Relaxed crystal structures

InGaP2 (R3m), relaxed in r2SCANh:
{"group": "R3m", "cell": {"a": 4.005, "c": 19.715}, "sites": [["In", "3a", 0, 0, 0], ["Ga", "3a", 0, 0, 0.4996], ["P", "3a", 0, 0, 0.1292], ["P", "3a", 0, 0, 0.6187]]}

Li3GaP2 (Cmce), relaxed in r2SCANh:
{"group": "Cmce", "cell": {"a": 11.548, "b": 11.73, "c": 5.791}, "sites": [["Ga", "8d", 0.1343, 0, 0], ["Li", "8d", 0.3838, 0, 0], ["Li", "16g", 0.1221, 0.257, -0.0176], ["P", "8f", 0, 0.1169, 0.2121], ["P", "8e", 0.25, 0.3817, 0.25]]}

GaP (P63mc), relaxed in r2SCANh:
{"group": "P6_3mc", "cell": {"a": 3.842, "c": 6.323}, "sites": [["Ga", "2b", "1/3", "2/3", 0], ["P", "2b", "1/3", "2/3", 0.3741]]}

InAlP2 (R3m), relaxed in r2SCANh:
{"group": "R3m", "cell": {"a": 4.013, "c": 19.701}, "sites": [["In", "3a", 0, 0, 0], ["Al", "3a", 0, 0, 0.4992], ["P", "3a", 0, 0, 0.1296], ["P", "3a", 0, 0, 0.6186]]}

GaAl3P4 (P63mc), relaxed in r2SCANh:
{"group": "P6_3mc", "cell": {"a": 7.714, "c": 6.346}, "sites": [["Ga", "2b", "1/3", "2/3", 0], ["Al", "6c", 0.8332, 0.1668, -0.0011], ["P", "2b", "1/3", "2/3", 0.3738], ["P", "6c", 0.8332, 0.1668, 0.3734]]}

GaAl3P4 (P21), relaxed in r2SCANh:
{"group": "P2_1", "cell": {"a": 6.677, "b": 6.345, "c": 7.715, "beta": 90.01}, "sites": [["Ga", "2a", 0.0831, 0, 0.1246], ["Al", "2a", 0.0836, -0.0012, 0.625], ["Al", "2a", 0.5832, -0.0011, 0.3747], ["Al", "2a", 0.5833, -0.0009, 0.8754], ["P", "2a", 0.0832, 0.3738, 0.1248], ["P", "2a", 0.0832, 0.3734, 0.6255], ["P", "2a", 0.5828, 0.3733, 0.375], ["P", "2a", 0.5839, 0.3735, 0.8751]]}

AlP (Pbca), relaxed in r2SCANh:
{"group": "Pbca", "cell": {"a": 7.728, "b": 6.752, "c": 6.572}, "sites": [["Al", "8c", 0.132, 0.0869, 0.1685], ["P", "8c", 0.133, 0.0909, 0.8053]]}

Sr3GaP3 (Cmce), relaxed in r2SCANh:
{"group": "Cmce", "cell": {"a": 18.8, "b": 6.404, "c": 12.413}, "sites": [["Sr", "16g", 0.1768, 0.31, 0.1306], ["Sr", "8f", 0, 0.1779, 0.351], ["Ga", "8d", 0.0861, 0, 0], ["P", "16g", 0.3416, 0.2957, 0.1196], ["P", "8f", 0, 0.2029, 0.1015]]}

InAlP2 (Pna21), relaxed in r2SCANh:
{"group": "Pna2_1", "cell": {"a": 6.922, "b": 8.012, "c": 6.582}, "sites": [["In", "4a", 0.0871, 0.124, 0], ["Al", "4a", 0.0795, 0.6256, -0.001], ["P", "4a", 0.0952, 0.1372, 0.3877], ["P", "4a", 0.0707, 0.6131, 0.3597]]}

InAl4P5 (Pna21), relaxed in r2SCANh:
{"group": "Pna2_1", "cell": {"a": 6.783, "b": 19.571, "c": 6.435}, "sites": [["In", "4a", 0.3337, 0.4, 0], ["Al", "4a", 0.3358, -0.0012, -0.0011], ["Al", "4a", 0.3334, 0.1995, -0.0019], ["Al", "4a", 0.3278, 0.6027, -0.0011], ["Al", "4a", 0.3351, 0.7986, -0.0017], ["P", "4a", 0.3362, 0.3989, 0.3958], ["P", "4a", 0.3399, 0.0063, 0.3668], ["P", "4a", 0.3354, 0.2013, 0.369], ["P", "4a", 0.3138, 0.5989, 0.3675], ["P", "4a", 0.3427, 0.7941, 0.3676]]}

InAl3P4 (P21), relaxed in r2SCANh:
{"group": "P2_1", "cell": {"a": 6.806, "b": 6.456, "c": 7.868, "beta": 89.99}, "sites": [["In", "2a", 0.0872, 0, 0.1296], ["Al", "2a", 0.0855, -0.0016, 0.6213], ["Al", "2a", 0.5842, -0.0021, 0.3796], ["Al", "2a", 0.5779, -0.0004, 0.8704], ["P", "2a", 0.0912, 0.3926, 0.1378], ["P", "2a", 0.0922, 0.3657, 0.611], ["P", "2a", 0.5867, 0.3693, 0.3762], ["P", "2a", 0.5607, 0.3677, 0.874]]}

InAl4P5 (I-4), relaxed in r2SCANh:
{"group": "I-4", "cell": {"a": 8.77, "c": 5.553}, "sites": [["In", "2a", 0, 0, 0], ["Al", "8g", 0.1966, 0.4006, 0.0008], ["P", "8g", 0.1062, 0.2097, 0.2665], ["P", "2d", 0, 0.5, 0.75]]}

InAl4P5 (C2), relaxed in r2SCANh:
{"group": "C2", "cell": {"a": 12.397, "b": 5.551, "c": 12.426, "beta": 89.95}, "sites": [["In", "4c", 0.1494, 0.25, 0.0526], ["Al", "4c", 0.4516, 0.2501, 0.1573], ["Al", "4c", 0.7518, 0.2525, 0.2585], ["Al", "4c", 0.0507, 0.2537, 0.3541], ["Al", "4c", 0.3509, 0.2543, 0.4506], ["P", "2a", 0, -0.0356, 0], ["P", "4c", 0.3067, -0.0043, 0.1132], ["P", "4c", 0.6003, 0.0142, 0.2116], ["P", "4c", 0.9019, 0.0052, 0.3034], ["P", "4c", 0.2006, 0.0076, 0.4035], ["P", "2b", 0, 0.5056, 0.5]]}
